Relaxed structures: Bi2Ge2O7

Films of Bi2Ge2O7 with (110) faces were cut to different thicknesses. Each has the bulk's composition, and bare surfaces. Indices refer to the conventional cell of the ordered crystal (C2/m). The in-plane lattice was held at the bulk's, and all atoms relaxed.

Bi2Ge2O7 (C2/m), relaxed in r2SCAN+D3(BJ):
{"group": "C2/m", "cell": {"a": 7.321, "b": 8.907, "c": 4.938, "beta": 98.97}, "sites": [["Bi", "4g", 0, 0.2949, 0], ["Ge", "4i", 0.2316, 0, 0.4391], ["O", "2c", 0, 0, 0.5], ["O", "4i", 0.1198, 0.5, 0.2432], ["O", "8j", 0.2347, 0.3384, 0.7454]]}

The (110) surface of Bi2Ge2O7 (C2/m), 5.7 Å film, relaxed in HSE06:
11
Lattice="4.9245 -0.0092 0 -0.6317 5.8776 0 0 0 17.7152" pbc="T T F"
O 2.997 4.789 6.775
O 1.181 2.344 6.856
Bi 4.309 1.06 7.146
Ge 2.1 3.603 7.643
O 3.26 2.503 8.533
O 1.212 4.458 8.858
O 4.721 0.525 9.183
Ge 0.325 5.313 10.072
Bi 3.672 1.968 10.569
O 1.876 0.694 10.86
O 4.352 4.117 10.94

The (110) surface of Bi2Ge2O7 (C2/m), 5.7 Å film, relaxed in PBEsol:
11
Lattice="4.9416 0 0 -0.6229 5.8371 0 0 0 17.7152" pbc="T T F"
O 2.997 4.786 6.725
O 1.235 2.3 6.822
Bi 4.325 1.065 7.133
Ge 2.12 3.588 7.627
O 3.321 2.529 8.525
O 1.225 4.43 8.858
O 4.694 0.494 9.191
Ge 0.33 5.272 10.089
Bi 3.69 1.958 10.582
O 1.838 0.723 10.893
O 4.395 4.075 10.991

The (110) surface of Bi2Ge2O7 (C2/m), 5.7 Å film, relaxed in r2SCAN:
11
Lattice="4.9349 0.0088 0 -0.6117 5.8087 0 0 0 17.7152" pbc="T T F"
O 3.006 4.746 6.737
O 1.247 2.274 6.865
Bi 4.314 1.07 7.127
Ge 2.129 3.568 7.644
O 3.328 2.534 8.545
O 1.231 4.412 8.858
O 4.681 0.489 9.17
Ge 0.333 5.255 10.071
Bi 3.695 1.953 10.588
O 1.827 0.74 10.85
O 4.391 4.086 10.978

The (110) surface of Bi2Ge2O7 (C2/m), 5.7 Å film, relaxed in r2SCAN+D3(BJ):
11
Lattice="4.9374 0.0223 0 -0.596 5.7355 0 0 0 17.7152" pbc="T T F"
O 3.006 4.697 6.711
O 1.297 2.204 6.886
Bi 4.317 1.072 7.12
Ge 2.149 3.528 7.646
O 3.376 2.549 8.556
O 1.244 4.361 8.858
O 4.645 0.459 9.159
Ge 0.339 5.194 10.069
Bi 3.704 1.936 10.595
O 1.787 0.782 10.829
O 4.42 4.047 11.004

The (110) surface of Bi2Ge2O7 (C2/m), 11.3 Å film, relaxed in HSE06:
22
Lattice="4.9245 -0.0092 0 -0.6317 5.8776 0 0 0 23.3802" pbc="T T F"
O 1.412 2.674 6.709
Bi -0.005 1.088 7.183
O 2.735 5.262 7.249
Ge 2.401 3.656 7.702
O 3.777 2.6 8.193
O 0.722 0.553 9.13
O 1.664 3.8 9.387
Ge 0.791 5.163 10.1
Bi 3.453 2.291 10.623
O 4.452 4.332 11.045
O 2.522 0.119 11.198
O -0.083 1.503 12.183
O 2.279 3.159 12.335
Bi 3.278 5.2 12.757
Ge 1.016 2.337 13.281
O 0.142 3.7 13.993
O 1.716 1.069 14.25
O 2.955 4.891 15.187
Ge 4.33 3.835 15.678
O 3.996 2.229 16.131
Bi 2.443 0.535 16.197
O 0.395 4.826 16.671

The (110) surface of Bi2Ge2O7 (C2/m), 11.3 Å film, relaxed in PBEsol:
22
Lattice="4.9416 0 0 -0.6229 5.8371 0 0 0 23.3802" pbc="T T F"
O 1.383 2.69 6.67
Bi -0.022 1.092 7.203
O 2.62 5.333 7.267
Ge 2.352 3.687 7.692
O 3.778 2.665 8.166
O 0.643 0.618 9.203
O 1.632 3.771 9.395
Ge 0.777 5.158 10.129
Bi 3.503 2.276 10.581
O 4.476 4.312 11.088
O 2.531 0.17 11.194
O -0.081 1.446 12.186
O 2.292 3.141 12.292
Bi 3.266 5.177 12.799
Ge 1.05 2.295 13.251
O 0.195 3.682 13.985
O 1.807 0.998 14.178
O 2.991 4.789 15.214
Ge 4.417 3.767 15.688
O 4.149 2.121 16.113
Bi 2.472 0.524 16.177
O 0.444 4.763 16.71

The (110) surface of Bi2Ge2O7 (C2/m), 11.3 Å film, relaxed in r2SCAN:
22
Lattice="4.9349 0.0088 0 -0.6117 5.8087 0 0 0 23.3802" pbc="T T F"
O 1.429 2.752 6.691
Bi 0.02 1.149 7.194
O 2.636 5.391 7.328
Ge 2.39 3.74 7.712
O 3.822 2.732 8.152
O 0.662 0.64 9.197
O 1.647 3.795 9.394
Ge 0.778 5.154 10.132
Bi 3.511 2.273 10.579
O 4.464 4.318 11.072
O 2.512 0.163 11.217
O -0.063 1.45 12.163
O 2.308 3.112 12.308
Bi 3.261 5.158 12.801
Ge 1.059 2.268 13.248
O 0.191 3.627 13.986
O 1.787 0.973 14.184
O 2.951 4.698 15.228
Ge 4.382 3.69 15.669
O 4.136 2.039 16.052
Bi 2.429 0.464 16.186
O 0.409 4.67 16.689

The (110) surface of Bi2Ge2O7 (C2/m), 11.3 Å film, relaxed in r2SCAN+D3(BJ):
22
Lattice="4.9374 0.0223 0 -0.596 5.7355 0 0 0 23.3802" pbc="T T F"
O 1.429 2.775 6.689
Bi 0.039 1.161 7.205
O 2.597 5.422 7.373
Ge 2.387 3.755 7.72
O 3.841 2.773 8.133
O 0.633 0.671 9.228
O 1.646 3.764 9.4
Ge 0.779 5.112 10.156
Bi 3.539 2.252 10.556
O 4.475 4.283 11.09
O 2.509 0.186 11.229
O -0.054 1.414 12.151
O 2.322 3.075 12.29
Bi 3.258 5.105 12.824
Ge 1.08 2.224 13.224
O 0.213 3.572 13.98
O 1.823 0.929 14.152
O 2.955 4.585 15.247
Ge 4.409 3.602 15.66
O 4.199 1.936 16.007
Bi 2.416 0.439 16.176
O 0.43 4.56 16.692

The (110) surface of Bi2Ge2O7 (C2/m), 17.0 Å film, relaxed in HSE06:
33
Lattice="4.9245 -0.0092 0 -0.6317 5.8776 0 0 0 29.0452" pbc="T T F"
O 1.421 2.72 6.602
Bi -0.002 1.129 7.06
O 2.761 5.294 7.112
Ge 2.421 3.696 7.583
O 3.791 2.647 8.095
O 0.783 0.58 8.957
O 1.732 3.85 9.298
Ge 0.804 5.215 9.983
Bi 3.482 2.492 10.512
O -0.471 4.442 10.923
O 2.518 0.222 11.051
O 2.168 3.162 12.174
O -0.145 1.478 12.264
Bi 3.08 5.439 12.731
Ge 1.227 2.087 13.19
O 2.195 0.783 13.836
O 0.594 3.042 14.523
O 3.918 5.293 15.209
Ge -0.039 3.998 15.856
Bi 3.033 0.637 16.314
O 1.333 4.607 16.782
O 3.945 2.914 16.872
O 3.595 5.854 17.994
O 1.66 1.643 18.122
Bi 2.631 3.584 18.534
Ge 0.385 0.87 19.062
O 4.381 2.226 19.747
O 0.405 5.505 20.088
O 2.322 3.429 20.95
Ge 3.692 2.379 21.462
O 3.352 0.782 21.933
Bi 1.19 4.956 21.986
O -0.232 3.365 22.443

The (110) surface of Bi2Ge2O7 (C2/m), 17.0 Å film, relaxed in PBEsol:
33
Lattice="4.9416 0 0 -0.6229 5.8371 0 0 0 29.0452" pbc="T T F"
O 1.457 2.727 6.61
Bi 0.02 1.15 7.13
O 2.68 5.377 7.178
Ge 2.415 3.739 7.625
O 3.845 2.733 8.121
O 0.703 0.655 9.102
O 1.716 3.826 9.341
Ge 0.81 5.204 10.055
Bi 3.559 2.409 10.523
O -0.43 4.392 11.028
O 2.553 0.263 11.091
O 2.227 3.139 12.197
O -0.108 1.433 12.25
Bi 3.148 5.328 12.778
Ge 1.257 2.054 13.194
O 2.206 0.745 13.888
O 0.602 3.023 14.523
O 3.94 5.301 15.157
Ge -0.053 3.992 15.851
Bi 2.998 0.718 16.267
O 3.918 2.907 16.849
O 1.312 4.613 16.795
O 1.633 1.654 18.017
O 3.592 5.783 17.954
Bi 2.586 3.637 18.522
Ge 0.394 0.843 18.991
O 4.43 2.221 19.704
O 0.501 5.391 19.943
O 2.3 3.313 20.925
Ge 3.73 2.307 21.42
O 3.465 0.669 21.867
Bi 1.184 4.896 21.916
O -0.253 3.319 22.435

The (110) surface of Bi2Ge2O7 (C2/m), 17.0 Å film, relaxed in r2SCAN:
33
Lattice="4.9349 0.0088 0 -0.6117 5.8087 0 0 0 29.0452" pbc="T T F"
O 1.458 2.743 6.603
Bi 0.042 1.139 7.099
O 2.677 5.372 7.213
Ge 2.427 3.73 7.613
O 3.85 2.723 8.083
O 0.725 0.624 9.065
O 1.717 3.789 9.318
Ge 0.796 5.143 10.033
Bi 3.511 2.381 10.501
O 4.464 4.354 10.966
O 2.505 0.204 11.1
O 2.17 3.083 12.161
O 4.774 1.423 12.279
Bi 3.114 5.288 12.773
Ge 1.221 2.024 13.191
O 2.177 0.723 13.866
O 0.607 3.01 14.523
O 3.971 5.306 15.18
Ge -0.008 3.996 15.854
Bi 3.034 0.741 16.272
O 1.374 4.606 16.767
O 3.978 2.946 16.884
O 4.255 0.016 17.945
O 1.684 1.675 18.079
Bi 2.637 3.648 18.544
Ge 0.417 0.878 19.012
O 4.431 2.239 19.727
O 0.489 5.396 19.98
O 2.298 3.306 20.962
Ge 3.721 2.299 21.432
O 3.47 0.657 21.833
Bi 1.171 4.881 21.946
O -0.245 3.277 22.442

The (110) surface of Bi2Ge2O7 (C2/m), 17.0 Å film, relaxed in r2SCAN+D3(BJ):
33
Lattice="4.9374 0.0223 0 -0.596 5.7355 0 0 0 29.0452" pbc="T T F"
O 1.425 2.698 6.628
Bi 0.036 1.076 7.145
O 2.606 5.333 7.292
Ge 2.395 3.671 7.65
O 3.837 2.685 8.093
O 0.665 0.583 9.137
O 1.686 3.682 9.351
Ge 0.766 5.02 10.087
Bi 3.487 2.269 10.512
O 4.439 4.24 11.011
O 2.464 0.147 11.151
O 2.131 2.979 12.149
O 4.728 1.352 12.319
Bi 3.098 5.136 12.817
Ge 1.186 1.943 13.201
O 2.148 0.659 13.893
O 0.615 2.975 14.523
O 4.019 5.313 15.152
Ge 0.044 4.006 15.844
Bi 3.069 0.836 16.228
O 1.439 4.619 16.726
O 4.037 2.992 16.896
O 4.3 0.089 17.894
O 1.729 1.732 18.034
Bi 2.68 3.703 18.533
Ge 0.464 0.93 18.959
O 4.482 2.29 19.694
O 0.566 5.366 19.909
O 2.331 3.287 20.952
Ge 3.772 2.3 21.396
O 3.561 0.639 21.753
Bi 1.195 4.874 21.9
O -0.194 3.251 22.417
